Relaxed structures: P63/mmc Ti3Al(0001) on Pnna SnWO4(010)

2 cells of Ti3Al(0001) on 2 of SnWO4(010), with [11-20] along [100]; the film is strained by +0.2% and −3.1% in the plane and +0.8% along its normal. The learned potential PET-MAD placed the film on the substrate, for up to three pairs of terminations. DFT then relaxed up to 6 Å on each side of the interface, with the rest of the substrate held and the rest of the film rigid, and the same atoms of each slab alone.

The strained slab of P63/mmc Ti3Al(0001) alone (10 Al and 30 Ti atoms), relaxed in r2SCAN+rVV10:
40
Lattice="0 5.5638 0 -9.9595 0 0 0 0 23.04" pbc="T T F"
Al -0.795 2.093 6.822
Al -5.774 4.875 6.822
Ti -8.253 0.722 6.926
Ti -3.273 0.684 6.926
Ti -5.877 2.094 6.927
Ti -8.254 3.466 6.927
Ti -3.274 3.503 6.927
Ti -0.897 4.875 6.926
Ti -9.914 0.71 9.167
Ti -4.936 0.693 9.167
Al -7.438 2.095 9.209
Ti -2.368 2.094 9.16
Ti -9.916 3.475 9.167
Ti -4.935 3.493 9.167
Ti -7.347 4.876 9.16
Al -2.458 4.876 9.209
Ti -8.274 0.721 11.519
Ti -3.304 0.691 11.52
Ti -5.856 2.09 11.518
Al -0.805 2.091 11.519
Ti -8.283 3.473 11.52
Ti -3.295 3.503 11.519
Al -5.785 4.872 11.519
Ti -0.876 4.872 11.518
Al -7.439 2.092 13.821
Al -2.459 4.874 13.821
Ti -9.915 0.709 13.872
Ti -4.937 0.694 13.873
Ti -2.389 2.091 13.867
Ti -9.917 3.476 13.873
Ti -4.936 3.491 13.872
Ti -7.368 4.873 13.867
Ti -3.265 0.631 16.119
Ti -8.246 0.763 16.119
Ti -5.906 2.09 16.119
Ti -8.245 3.413 16.119
Ti -3.267 3.545 16.119
Ti -0.926 4.871 16.119
Al -0.809 2.089 16.223
Al -5.789 4.871 16.223
